Relaxed structures from a DFT study of interstitial H near the interface of amorphous Al2O3 on amorphous SiO2

They can include metastable forms and reference structures, such as a clean host or a free molecule. Learned potentials proposed many of the starting structures, and made any amorphous part.

A periodic cell (Al52HO148Si35, charge +1), relaxed in r2SCAN:
236
Lattice="11 0 0 0 11 0 0 0 24.3453" pbc="T T T"
Al 2.404 8.368 0.062
Al 5.362 0.969 0.155
Al 2.526 2.905 0.15
O 2.876 6.317 0.19
Si 7.138 7.392 0.255
O 1.082 1.944 0.378
Si 8.895 5.106 0.402
O 4.21 8.662 0.364
O 4.106 2.161 0.517
Al 5.991 4.804 0.586
O 2.398 10.242 0.596
Al 0.907 0.196 0.717
Al 10.534 2.771 0.84
O 7.642 4.312 1.122
O 9.473 1.475 1.152
O 6.071 6.524 1.175
Al 9.838 7.72 1.26
O 8.092 8.278 1.264
O 9.566 5.989 1.625
Al 3.849 9.963 1.633
O 5.136 0.16 1.747
O 1.865 7.953 1.7
O 2.65 3.713 1.766
Al 2.386 6.268 1.94
O 5.436 4.106 2.083
Al 4.176 2.945 2.203
O 10.921 3.511 2.389
Al 8.518 1.237 2.545
O 0.618 10.827 2.463
O 10.514 8.506 2.607
Al 7.401 9.072 2.844
O 7.499 10.812 2.773
Al 5.434 6.753 2.924
O 5.783 8.449 2.938
Al 1.258 9.156 2.876
Al 7.132 4.087 3.002
Al 10.321 5.111 2.996
O 1.183 5.504 2.959
O 7.092 2.248 3.072
Al 1.515 3.653 3.201
O 3.691 6.402 3.181
O 3.061 9.84 3.191
Al 5.934 0.841 3.266
O 4.432 1.973 3.639
O 8.761 4.352 3.681
Al 0.33 0.837 3.892
O 9.612 1.336 3.943
O 1.669 1.959 3.873
O 6.378 5.595 3.93
O 8.376 8.357 4.093
O 10.154 6.244 4.317
Al 10.194 7.971 4.341
O 2.772 4.036 4.43
O 0.979 8.517 4.513
Al 3.869 10.25 4.696
O 5.554 10.802 4.678
Al 3.034 5.725 4.782
Al 3.165 2.308 4.995
Al 9.13 5.167 5.347
Al 9.423 2.352 5.389
O 10.886 3.306 5.39
O 0.256 10.868 5.433
O 3.001 0.507 5.601
O 3.561 8.767 5.623
O 4.412 5.678 5.82
Al 6.227 5.915 5.767
Al 7.886 8.193 5.81
O 8.008 6.366 6.021
Al 1.871 8.298 5.971
O 8.382 3.62 6.052
O 1.994 6.556 6.117
O 7.977 10.018 6.109
Al 6.505 0.008 6.228
O 6.104 7.705 6.162
O 9.843 8.325 6.18
Al 9.7 10.405 6.429
Al 1.595 0.126 6.579
O 6.558 1.648 6.603
O 9.511 1.214 6.72
O 3.535 2.934 6.689
O 10.304 5.455 6.723
Al 4.726 8.489 6.904
Al 10.992 3.902 7.014
O 6.11 4.572 7.031
Al 7.123 3.144 7.156
Al 4.345 4.523 7.27
O 1.684 9.489 7.348
O 5.594 9.97 7.256
Al 9.817 6.886 7.611
O 1.273 1.43 7.699
O 1.556 4.21 7.681
Al 1.846 5.923 7.835
O 10.123 10.46 8.176
Al 10.512 1.289 8.325
Al 2.523 2.782 8.25
O 3.549 5.86 8.334
O 10.137 3.086 8.368
O 0.47 6.951 8.448
O 8.754 8.096 8.507
O 3.992 8.729 8.535
O 8.728 5.673 8.763
O 7.372 3.272 8.962
O 4.253 3.599 8.981
Al 2.421 9.364 9.012
Al 5.707 9.593 8.998
Al 8.93 9.691 9.212
Al 8.996 4.021 9.347
O 7.321 10.382 9.308
Al 7.744 6.975 9.41
O 6.222 7.904 9.628
O 5.052 0.104 9.712
Al 5.837 3.635 9.83
O 1.924 2.709 9.941
O 2.424 10.836 9.973
Al 3.717 5.318 10.128
O 10.832 1.01 10.175
O 1.754 5.436 10.176
Al 0.681 6.863 10.225
O 1.893 8.194 10.315
O 5.62 5.275 10.398
Al 6.668 0.635 10.501
Al 1.577 1.218 10.808
O 9.51 9.843 10.828
O 8.292 1.213 10.921
O 9.804 4.125 10.898
O 5.914 2.394 11.108
O 7.784 6.729 11.146
O 4.002 6.851 11.133
Al 4.024 10.806 11.101
Si 9.645 0.391 11.195
Al 5.859 6.954 11.223
O 10.329 7.231 11.183
Al 1.508 3.94 11.273
Si 2.929 7.967 11.627
O 3.316 4.137 11.691
O 3.683 9.31 11.894
O 5.825 10.893 11.935
O 3.106 0.978 12.056
Si 9.064 7.053 12.144
O 0.943 2.335 12.204
O 7.601 3.971 12.231
Si 9.184 4.269 12.39
Si 6.441 2.953 12.595
O 0.902 4.928 12.622
O 10.173 0.59 12.716
O 1.999 7.364 12.789
O 6.023 7.753 12.794
O 9.272 5.732 13.054
O 8.604 8.228 13.156
Si 10.774 1.978 13.306
O 5.315 3.857 13.336
Si 3.708 4.015 13.281
O 9.732 3.175 13.42
Si 6.114 0.233 13.489
O 6.871 1.681 13.508
Si 1.645 5.967 13.568
Si 3.271 1.098 13.682
Si 7.101 8.405 13.786
O 3.121 2.675 14.014
O 3.07 5.294 14.061
O 6.919 10.007 14.126
O 4.675 0.486 14.185
O 2.159 0.193 14.43
O 0.684 6.404 14.791
O 0.138 1.698 14.859
O 7.061 7.719 15.263
Si 1.128 0.662 15.57
Si 10.972 6.527 16.204
O 0.381 10.384 16.227
O 9.757 5.493 16.468
O 10.367 8.028 16.477
O 1.911 1.363 16.77
Si 6.84 7.869 16.84
O 5.337 7.39 17.221
Si 10.62 9.408 17.208
O 1.094 6.351 17.343
O 7.085 9.452 17.278
O 8.104 1.229 17.582
O 1.683 3.796 17.598
O 7.749 6.771 17.618
Si 8.807 5.564 17.793
O 3.046 8.293 17.885
O 8.161 4.058 17.982
O 9.424 10.05 18.035
Si 7.905 10.642 18.049
Si 1.883 2.282 18.07
Si 1.842 5.259 18.245
O 3.404 5.695 18.236
Si 4.163 7.129 18.257
Si 7.973 2.555 18.59
O 0.581 9.115 18.66
O 3.296 2.088 18.845
O 9.736 6.085 19.03
Si 2.261 9.044 19.042
O 0.738 1.769 19.128
O 2.63 10.575 19.138
O 6.497 2.31 19.247
H 0.089 9.508 19.423
O 7.264 10.785 19.536
O 1.121 5.212 19.702
O 9.033 2.416 19.833
O 4.643 7.322 19.804
Si 3.326 0.845 19.878
O 4.809 0.412 20.187
Si 6.316 0.964 20.157
Si 10.681 5.706 20.3
O 2.327 8.207 20.399
Si 0.765 1.369 20.715
O 10.957 10.992 21.009
O 2.341 1.2 21.13
O 9.766 4.647 21.083
Si 3.659 7.53 21.088
Si 9.544 3.088 21.234
O 0.024 6.795 21.407
O 0.002 2.467 21.604
O 6.597 1.301 21.675
O 3.361 6.182 21.899
O 9.98 8.953 22.045
O 4.341 8.613 22.052
O 8.498 2.839 22.427
Si 10.158 10.51 22.398
O 8.734 0.236 22.588
Si 0.039 7.855 22.623
Si 7.718 1.471 22.815
O 1.557 8.314 22.921
O 2.508 4.042 23.228
Si 3.433 5.348 23.295
Si 5.072 9.132 23.37
O 5.109 10.704 23.375
O 6.493 8.36 23.515
O 4.97 4.911 23.583
O 10.976 10.626 23.752
O 8.018 6.211 23.877
O 10.477 7.418 24.062
O 6.924 1.629 24.201
O 10.002 4.126 24.199

A periodic cell (Al52HO148Si35, charge +1), relaxed in HSE06:
236
Lattice="11 0 0 0 11 0 0 0 24.3453" pbc="T T T"
Al 5.349 0.986 0.144
Al 2.434 8.348 0.077
Al 2.494 2.894 0.156
O 2.874 6.329 0.202
Si 7.111 7.368 0.274
O 1.048 1.909 0.363
Si 8.871 5.09 0.419
O 4.223 8.671 0.382
O 4.062 2.138 0.519
Al 5.973 4.782 0.605
O 2.404 10.232 0.602
Al 0.92 0.174 0.777
Al 10.51 2.754 0.865
O 9.447 1.465 1.178
O 7.625 4.318 1.156
O 6.043 6.506 1.188
Al 9.808 7.733 1.268
O 8.063 8.259 1.282
O 9.597 5.991 1.593
Al 3.861 9.97 1.641
O 5.14 0.177 1.742
O 1.851 7.946 1.7
O 2.623 3.682 1.774
Al 2.381 6.265 1.957
O 5.42 4.07 2.09
Al 4.149 2.921 2.205
O 10.912 3.503 2.396
O 0.634 10.818 2.503
Al 8.509 1.229 2.58
O 10.514 8.503 2.608
O 7.486 10.808 2.784
O 1.172 5.492 2.949
Al 5.419 6.745 2.939
O 5.772 8.437 2.943
Al 1.264 9.141 2.895
Al 7.381 9.069 2.864
Al 7.117 4.08 3.018
Al 10.314 5.109 2.991
O 7.088 2.241 3.096
Al 1.501 3.65 3.219
O 3.676 6.396 3.195
O 3.069 9.829 3.192
Al 5.923 0.843 3.277
O 4.413 1.959 3.642
O 8.752 4.364 3.668
Al 0.329 0.832 3.926
O 1.657 1.961 3.89
O 6.36 5.582 3.928
O 9.614 1.328 3.96
O 8.375 8.36 4.094
O 10.148 6.243 4.304
Al 10.188 7.967 4.349
O 2.764 4.034 4.434
O 0.979 8.502 4.524
Al 3.863 10.247 4.705
O 5.546 10.799 4.681
Al 3.031 5.716 4.807
Al 3.155 2.304 5.003
Al 9.129 5.165 5.341
Al 9.422 2.354 5.399
O 10.873 3.323 5.378
O 0.253 10.854 5.447
O 2.986 0.5 5.6
O 3.56 8.766 5.631
O 4.417 5.671 5.822
Al 6.225 5.911 5.768
Al 7.891 8.187 5.816
O 8.377 3.62 6.039
O 7.999 6.36 6
Al 1.873 8.289 5.988
O 2.002 6.55 6.139
O 7.978 10.014 6.104
Al 6.508 0.002 6.23
O 6.105 7.7 6.163
O 9.835 8.319 6.177
Al 9.694 10.407 6.437
Al 1.591 0.115 6.592
O 6.574 1.643 6.583
O 9.516 1.215 6.719
O 3.534 2.928 6.686
O 10.297 5.46 6.714
Al 4.733 8.491 6.906
Al 10.989 3.91 7.007
O 6.108 4.56 7.013
Al 7.123 3.138 7.146
Al 4.35 4.514 7.272
O 5.6 9.968 7.258
O 1.689 9.484 7.356
Al 9.821 6.88 7.621
O 1.271 1.432 7.691
O 1.557 4.203 7.667
Al 1.853 5.909 7.876
Al 2.521 2.78 8.244
O 10.115 10.466 8.174
Al 10.514 1.295 8.323
O 3.564 5.846 8.328
O 10.132 3.091 8.352
O 0.466 6.94 8.454
O 8.758 8.1 8.499
O 3.998 8.73 8.529
O 8.723 5.681 8.742
O 7.371 3.276 8.944
O 4.265 3.59 8.97
Al 2.434 9.367 9.02
Al 5.707 9.588 9.003
Al 8.93 9.691 9.216
Al 8.989 4.03 9.328
O 7.318 10.368 9.319
Al 7.747 6.981 9.4
O 6.223 7.894 9.608
O 5.056 0.099 9.713
Al 5.845 3.629 9.826
O 1.936 2.703 9.931
O 2.427 10.844 9.965
Al 3.735 5.309 10.118
O 1.765 5.431 10.132
O 10.834 1.017 10.162
Al 0.686 6.858 10.233
O 1.901 8.186 10.299
O 5.628 5.27 10.381
Al 6.667 0.625 10.51
Al 1.577 1.219 10.809
O 9.527 9.851 10.819
O 8.292 1.201 10.908
O 9.776 4.138 10.877
O 5.924 2.392 11.101
O 7.786 6.728 11.129
O 4.011 6.84 11.11
Al 4.023 10.814 11.104
Si 9.651 0.396 11.185
Al 5.864 6.949 11.206
O 10.324 7.236 11.168
Al 1.527 3.94 11.256
Si 2.946 7.959 11.605
O 3.326 4.137 11.672
O 3.705 9.297 11.85
O 5.804 10.911 11.939
O 3.072 0.945 12.076
Si 9.062 7.057 12.132
O 0.942 2.354 12.18
O 7.593 3.968 12.232
Si 9.173 4.275 12.372
Si 6.438 2.949 12.594
O 0.915 4.955 12.571
O 10.189 0.605 12.694
O 2.015 7.366 12.763
O 6.022 7.755 12.763
O 9.267 5.735 13.033
O 8.591 8.232 13.131
Si 10.78 1.993 13.29
O 5.312 3.854 13.322
Si 3.709 4.01 13.267
O 9.735 3.184 13.392
Si 6.096 0.235 13.494
O 6.856 1.68 13.509
Si 1.654 5.972 13.542
Si 3.249 1.087 13.703
Si 7.091 8.404 13.763
O 3.122 2.673 13.993
O 3.071 5.289 14.034
O 6.905 10.004 14.102
O 4.66 0.482 14.189
O 2.149 0.204 14.479
O 0.144 1.725 14.833
O 0.696 6.409 14.751
O 7.034 7.711 15.227
Si 1.068 0.654 15.589
Si 0 6.548 16.172
O 0.272 10.405 16.193
O 9.824 5.457 16.426
O 10.362 8.019 16.422
O 1.817 1.38 16.8
Si 6.879 7.856 16.81
O 7.131 9.434 17.246
O 1.148 6.34 17.28
O 5.415 7.342 17.256
Si 10.71 9.348 17.263
O 7.805 6.744 17.537
O 8.189 1.192 17.581
O 1.74 3.817 17.68
Si 8.835 5.527 17.708
O 8.185 4.024 17.898
O 3.241 8.395 17.961
Si 7.986 10.593 18.028
Si 1.893 2.285 18.098
O 9.465 9.966 18.08
Si 1.884 5.311 18.247
O 3.435 5.756 18.284
Si 4.244 7.167 18.31
Si 8.024 2.536 18.544
O 0.717 8.976 18.467
O 3.321 2.029 18.816
O 9.719 6.046 18.98
Si 2.212 9.025 19.019
O 0.767 1.823 19.201
O 6.55 2.279 19.201
O 2.562 10.556 19.299
O 7.3 10.751 19.505
O 1.136 5.326 19.706
O 9.075 2.495 19.806
Si 3.338 0.824 19.893
O 4.74 7.288 19.868
Si 6.343 0.931 20.093
O 4.835 0.398 20.159
Si 10.673 5.764 20.242
O 2.353 8.137 20.373
Si 0.84 1.471 20.782
O 9.811 4.73 21.111
Si 3.68 7.515 21.076
H 9.777 8.975 21.079
O 0.053 0.118 21.233
O 2.418 1.315 21.169
Si 9.562 3.168 21.204
O 10.877 6.961 21.311
O 6.641 1.258 21.616
O 0.017 2.57 21.624
O 3.366 6.184 21.925
O 9.952 9.08 22.025
O 4.299 8.605 22.091
O 8.466 2.918 22.359
Si 10.193 10.7 22.533
Si 0.049 7.84 22.63
O 8.763 0.356 22.703
Si 7.682 1.572 22.779
O 1.53 8.293 22.953
O 2.476 4.058 23.263
Si 3.427 5.345 23.307
Si 5.077 9.124 23.374
O 5.157 10.692 23.389
O 6.488 8.331 23.517
O 4.95 4.885 23.608
O 7.988 6.187 23.896
O 10.912 10.478 23.91
O 10.339 7.511 24.003
O 6.854 1.75 24.138
O 9.962 4.094 24.217

A periodic cell (Al52HO148Si35, net moment 1 μB), relaxed in HSE06:
236
Lattice="11 0 0 0 11 0 0 0 24.3453" pbc="T T T"
Al 5.37 1 0.125
Al 2.512 2.903 0.149
Al 2.387 8.412 0.052
O 2.888 6.334 0.213
Si 7.131 7.414 0.266
O 1.055 1.95 0.374
Si 8.897 5.147 0.421
O 4.187 8.712 0.357
O 4.091 2.158 0.51
Al 6 4.821 0.596
O 2.373 10.29 0.605
Al 0.87 0.214 0.766
Al 10.524 2.801 0.856
O 7.648 4.35 1.149
O 9.47 1.515 1.2
O 6.07 6.543 1.19
Al 9.857 7.753 1.235
O 8.101 8.3 1.262
O 9.561 6.029 1.645
Al 3.833 10.021 1.606
O 5.147 0.192 1.733
O 1.876 7.993 1.701
O 2.648 3.685 1.775
Al 2.397 6.315 1.943
O 5.443 4.102 2.084
Al 4.182 2.939 2.185
O 10.93 3.538 2.405
O 0.627 10.856 2.515
Al 8.518 1.258 2.579
O 10.531 8.518 2.603
Al 7.422 9.088 2.842
O 7.501 10.831 2.786
O 1.201 5.527 2.949
Al 5.444 6.77 2.929
Al 1.267 9.185 2.88
Al 7.138 4.104 3.002
Al 10.33 5.137 2.994
O 5.819 8.452 2.967
O 7.095 2.264 3.096
Al 1.529 3.68 3.2
O 3.698 6.43 3.191
O 3.079 9.871 3.181
Al 5.935 0.857 3.259
O 4.424 1.982 3.634
O 8.766 4.378 3.688
Al 0.33 0.87 3.928
O 1.662 1.994 3.904
O 6.375 5.602 3.931
O 9.61 1.35 3.977
O 8.404 8.387 4.093
O 10.177 6.259 4.324
Al 10.208 7.986 4.336
O 2.776 4.063 4.437
O 0.99 8.543 4.519
Al 3.874 10.282 4.688
O 5.558 10.831 4.682
Al 3.046 5.747 4.785
Al 3.164 2.333 4.992
Al 9.143 5.183 5.346
Al 9.422 2.373 5.412
O 10.878 3.326 5.406
O 0.258 10.888 5.456
O 3.001 0.528 5.601
O 3.575 8.8 5.62
O 4.422 5.702 5.824
Al 6.235 5.933 5.761
Al 7.905 8.208 5.803
O 8.013 6.382 6.004
Al 1.889 8.323 5.972
O 8.387 3.643 6.062
O 2.013 6.584 6.126
O 7.989 10.034 6.108
Al 6.519 0.025 6.224
O 6.121 7.723 6.163
O 9.849 8.336 6.183
Al 9.705 10.427 6.438
Al 1.603 0.143 6.588
O 6.58 1.662 6.603
O 9.513 1.233 6.736
O 3.539 2.955 6.687
O 10.309 5.477 6.726
Al 4.746 8.52 6.892
Al 10.991 3.925 7.022
O 6.112 4.585 7.015
Al 7.124 3.162 7.153
Al 4.353 4.541 7.267
O 5.615 9.991 7.26
O 1.704 9.508 7.351
Al 9.829 6.907 7.614
O 1.281 1.451 7.699
O 1.56 4.227 7.677
Al 1.855 5.937 7.847
Al 2.528 2.804 8.243
O 10.129 10.48 8.178
Al 10.522 1.31 8.327
O 3.559 5.865 8.33
O 10.14 3.106 8.37
O 0.477 6.958 8.457
O 8.772 8.116 8.511
O 4.011 8.744 8.52
O 8.729 5.697 8.747
O 7.374 3.297 8.953
O 4.27 3.613 8.973
Al 2.446 9.379 9.014
Al 5.72 9.601 9
Al 8.943 9.708 9.219
Al 8.992 4.048 9.334
O 7.33 10.381 9.325
Al 7.759 6.997 9.408
O 6.234 7.91 9.618
O 5.066 0.106 9.718
Al 5.847 3.645 9.834
O 1.948 2.717 9.934
O 2.438 10.852 9.966
Al 3.735 5.325 10.119
O 10.845 1.028 10.166
O 1.772 5.444 10.157
Al 0.695 6.87 10.236
O 1.911 8.2 10.299
O 5.632 5.285 10.389
Al 6.677 0.635 10.516
Al 1.591 1.231 10.808
O 9.537 9.864 10.823
O 8.303 1.213 10.912
O 9.778 4.151 10.883
O 5.933 2.402 11.104
O 7.795 6.739 11.136
O 4.019 6.857 11.112
Al 4.033 10.82 11.108
Si 9.663 0.409 11.191
Al 5.873 6.961 11.215
O 10.334 7.245 11.177
Al 1.54 3.949 11.266
Si 2.948 7.969 11.61
O 3.34 4.145 11.676
O 3.704 9.309 11.863
O 5.814 10.916 11.942
O 3.09 0.965 12.068
Si 9.07 7.066 12.141
O 0.954 2.359 12.181
O 7.601 3.975 12.243
Si 9.182 4.282 12.381
Si 6.447 2.954 12.601
O 0.925 4.948 12.589
O 10.199 0.616 12.699
O 2.015 7.365 12.76
O 6.03 7.757 12.776
O 9.276 5.743 13.039
O 8.595 8.237 13.142
Si 10.797 2 13.299
O 5.322 3.858 13.329
Si 3.719 4.019 13.272
O 9.746 3.189 13.394
Si 6.104 0.238 13.5
O 6.865 1.682 13.51
Si 1.66 5.975 13.555
Si 3.254 1.097 13.699
Si 7.096 8.403 13.787
O 3.128 2.682 13.993
O 3.087 5.301 14.035
O 6.908 10.007 14.11
O 4.665 0.492 14.186
O 2.148 0.204 14.447
O 0.168 1.734 14.837
O 0.702 6.405 14.758
O 7.037 7.715 15.247
Si 1.076 0.636 15.582
O 0.264 10.381 16.137
Si 0.007 6.526 16.19
O 9.825 5.441 16.429
O 10.374 7.999 16.419
O 1.847 1.328 16.793
Si 6.878 7.833 16.841
Si 10.71 9.344 17.242
O 1.162 6.287 17.279
O 5.417 7.281 17.256
O 7.108 9.409 17.285
O 7.817 6.721 17.544
O 8.17 1.182 17.576
O 1.717 3.751 17.674
Si 8.862 5.516 17.737
O 8.216 4.011 17.924
O 3.225 8.314 17.925
O 9.46 9.975 18.023
Si 7.979 10.584 18.047
Si 1.886 2.223 18.111
Si 1.875 5.243 18.256
O 3.434 5.682 18.277
Si 4.233 7.101 18.302
O 0.738 8.995 18.423
Si 8.031 2.517 18.558
O 3.319 2.006 18.832
O 9.764 6.054 18.978
Si 2.225 8.993 18.986
O 0.771 1.701 19.186
O 6.548 2.287 19.202
O 2.651 10.508 19.236
O 7.299 10.765 19.518
O 1.127 5.244 19.701
O 9.077 2.428 19.816
Si 3.349 0.785 19.897
O 4.724 7.248 19.856
Si 6.355 0.949 20.118
O 4.853 0.408 20.196
Si 10.681 5.733 20.274
O 2.353 8.122 20.348
H 7.617 7.561 20.712
Si 0.822 1.391 20.792
O 9.736 4.692 21.059
Si 3.673 7.515 21.067
O 2.407 1.22 21.165
Si 9.6 3.121 21.197
O 10.992 0.109 21.288
O 10.992 6.822 21.391
O 6.653 1.321 21.63
O 0.099 2.611 21.552
O 3.376 6.195 21.934
O 4.321 8.617 22.053
O 9.944 8.972 22.115
O 8.589 2.811 22.412
Si 10.127 10.508 22.533
Si 0.019 7.863 22.611
O 8.692 0.212 22.721
Si 7.731 1.497 22.798
O 1.529 8.341 22.929
O 2.504 4.064 23.261
Si 3.436 5.363 23.315
Si 5.058 9.149 23.352
O 5.123 10.719 23.37
O 6.472 8.373 23.535
O 4.967 4.912 23.611
O 8.001 6.228 23.895
O 10.848 10.513 23.958
O 10.486 7.365 24.053
O 6.896 1.721 24.157
O 9.993 4.156 24.231

A periodic cell (Al52HO148Si35, charge -1), relaxed in HSE06:
236
Lattice="11 0 0 0 11 0 0 0 24.3453" pbc="T T T"
Al 5.403 1.026 0.101
Al 2.385 8.432 0.091
Al 2.52 2.903 0.16
O 2.887 6.341 0.256
Si 7.142 7.455 0.299
O 1.054 1.966 0.386
Si 8.905 5.182 0.432
O 4.186 8.745 0.374
O 4.114 2.173 0.513
Al 5.994 4.854 0.61
O 2.357 10.32 0.635
Al 0.842 0.229 0.762
Al 10.524 2.818 0.859
O 9.485 1.526 1.231
O 7.646 4.392 1.161
O 6.075 6.574 1.214
Al 9.854 7.795 1.303
O 8.097 8.326 1.324
Al 3.829 10.073 1.6
O 5.169 0.22 1.731
O 9.572 6.051 1.668
O 2.657 3.668 1.799
O 1.9 8.02 1.754
Al 2.402 6.34 1.971
O 5.447 4.123 2.1
Al 4.2 2.942 2.184
O 10.938 3.551 2.419
O 0.62 10.877 2.529
Al 8.521 1.27 2.595
O 10.535 8.553 2.668
O 7.506 10.845 2.825
Al 7.421 9.102 2.888
Al 1.276 9.216 2.907
Al 7.146 4.124 3.003
Al 10.341 5.151 3.005
O 1.216 5.535 2.978
Al 5.448 6.782 2.952
O 5.824 8.46 3.034
O 7.098 2.282 3.1
Al 1.539 3.685 3.21
O 3.705 6.438 3.222
O 3.094 9.913 3.191
Al 5.941 0.87 3.267
O 4.43 1.994 3.647
O 8.773 4.391 3.703
Al 0.323 0.888 3.935
O 1.661 2.003 3.932
O 9.602 1.361 4.001
O 6.383 5.612 3.952
O 8.411 8.395 4.13
O 10.188 6.268 4.345
Al 10.223 7.998 4.373
O 2.772 4.069 4.466
O 1.012 8.56 4.551
Al 3.886 10.293 4.698
O 5.566 10.85 4.699
Al 3.046 5.752 4.804
Al 3.168 2.34 5.002
Al 9.419 2.38 5.433
O 10.876 3.328 5.427
Al 9.149 5.188 5.357
O 0.253 10.902 5.468
O 3.01 0.534 5.618
O 3.59 8.809 5.634
O 4.426 5.706 5.84
Al 6.24 5.938 5.777
Al 7.911 8.211 5.832
O 8.021 6.386 6.026
Al 1.909 8.326 5.995
O 8.385 3.651 6.078
O 7.991 10.039 6.136
Al 6.523 0.033 6.238
O 2.022 6.59 6.162
O 6.131 7.723 6.2
O 9.858 8.343 6.21
Al 9.708 10.436 6.452
Al 1.604 0.153 6.59
O 6.582 1.668 6.622
O 3.548 2.955 6.704
O 10.312 5.479 6.743
O 9.507 1.239 6.758
Al 4.755 8.528 6.907
Al 10.997 3.93 7.037
O 6.114 4.592 7.035
Al 7.123 3.168 7.168
Al 4.355 4.545 7.28
O 5.62 10.001 7.277
O 1.71 9.521 7.361
Al 9.829 6.908 7.629
O 1.28 1.456 7.707
O 1.567 4.229 7.689
Al 1.857 5.939 7.889
O 10.13 10.483 8.191
Al 10.523 1.315 8.339
Al 2.531 2.803 8.254
O 3.57 5.864 8.345
O 10.144 3.113 8.384
O 0.467 6.958 8.479
O 8.765 8.119 8.519
O 4.013 8.755 8.531
O 8.72 5.699 8.754
O 7.371 3.293 8.967
O 4.272 3.611 8.992
Al 2.449 9.396 9.018
Al 5.719 9.605 9.017
Al 8.941 9.71 9.227
Al 8.985 4.052 9.339
O 7.327 10.38 9.346
Al 7.752 7 9.414
O 6.228 7.911 9.626
O 5.067 0.114 9.734
O 1.944 2.717 9.942
Al 5.849 3.636 9.856
O 2.438 10.865 9.973
Al 3.743 5.316 10.129
O 1.772 5.449 10.145
O 10.842 1.031 10.174
Al 0.692 6.877 10.26
O 1.914 8.208 10.284
O 5.638 5.277 10.405
Al 6.674 0.631 10.543
Al 1.586 1.235 10.825
O 9.539 9.863 10.828
O 8.3 1.211 10.927
O 9.748 4.149 10.891
O 5.924 2.393 11.127
O 7.79 6.746 11.141
O 4.026 6.856 11.098
Al 4.032 10.83 11.123
Si 9.662 0.407 11.199
Al 5.876 6.956 11.228
O 10.325 7.255 11.192
Al 1.534 3.951 11.267
Si 2.957 7.97 11.587
O 3.33 4.149 11.684
O 3.715 9.306 11.849
O 5.808 10.908 11.963
O 3.072 0.957 12.086
O 0.943 2.365 12.188
Si 9.06 7.071 12.157
O 7.576 3.966 12.271
Si 9.158 4.279 12.392
Si 6.425 2.943 12.633
O 0.901 4.959 12.563
O 10.203 0.607 12.702
O 2.01 7.361 12.71
O 6.016 7.73 12.797
O 9.255 5.74 13.039
O 8.571 8.235 13.158
Si 10.785 1.997 13.308
O 5.294 3.85 13.348
Si 3.691 4.021 13.289
O 9.729 3.179 13.389
Si 6.08 0.215 13.531
O 6.84 1.665 13.536
Si 1.624 5.995 13.535
Si 3.222 1.091 13.723
Si 7.074 8.364 13.83
O 3.102 2.68 13.999
O 3.041 5.305 14.032
O 6.862 9.971 14.145
O 4.635 0.481 14.199
O 2.108 0.203 14.459
O 0.636 6.51 14.662
O 0.131 1.729 14.844
O 7.025 7.639 15.265
Si 1.048 0.649 15.613
O 9.717 5.432 16.142
Si 10.908 6.526 16.099
O 0.237 10.407 16.195
O 10.305 8.009 16.396
O 1.851 1.419 16.748
Si 6.905 7.678 16.88
O 1.089 6.263 17.138
O 5.43 7.151 17.286
O 7.136 9.252 17.328
Si 10.693 9.313 17.267
O 8.121 1.031 17.537
O 8.045 3.793 17.518
Si 8.845 5.251 17.528
O 7.856 6.556 17.541
O 1.567 3.798 17.783
O 3.283 8.33 17.937
Si 1.815 2.266 18.109
O 9.46 9.908 18.104
Si 7.954 10.466 18.079
O 3.321 5.694 18.234
Si 1.723 5.331 18.281
Si 4.207 7.045 18.306
Si 7.946 2.439 18.412
O 0.779 8.945 18.379
O 9.87 5.281 18.712
O 3.25 2.058 18.834
Si 2.253 9.008 18.972
O 0.7 1.61 19.102
O 6.469 2.198 19.083
O 2.631 10.543 19.172
O 7.208 10.688 19.513
O 8.963 2.545 19.688
O 1.067 5.58 19.716
Si 3.275 0.824 19.883
O 4.693 7.175 19.864
H 9.918 7.284 19.89
Si 6.296 0.92 20.074
O 4.773 0.449 20.232
Si 10.493 5.969 20.235
O 2.383 8.205 20.371
Si 0.721 1.467 20.729
O 2.302 1.252 21.131
Si 9.517 3.285 21.052
O 9.499 4.863 21.05
Si 3.667 7.518 21.075
O 10.877 0.234 21.306
O 0.056 2.801 21.318
O 6.661 1.328 21.564
O 0.112 6.524 21.758
O 3.366 6.219 21.969
O 4.39 8.598 22.045
O 10.072 8.936 22.077
O 8.653 2.748 22.328
Si 10.106 10.479 22.519
O 8.625 0.109 22.72
Si 7.757 1.471 22.721
Si 0.105 7.805 22.662
O 1.601 8.387 22.947
O 2.506 4.073 23.29
Si 3.418 5.384 23.335
Si 5.058 9.168 23.357
O 5.09 10.742 23.372
O 4.956 4.941 23.636
O 6.488 8.432 23.589
O 8.032 6.29 23.926
O 10.819 10.557 23.95
O 6.923 1.73 24.092
O 10.576 7.521 24.176
O 9.977 4.167 24.251
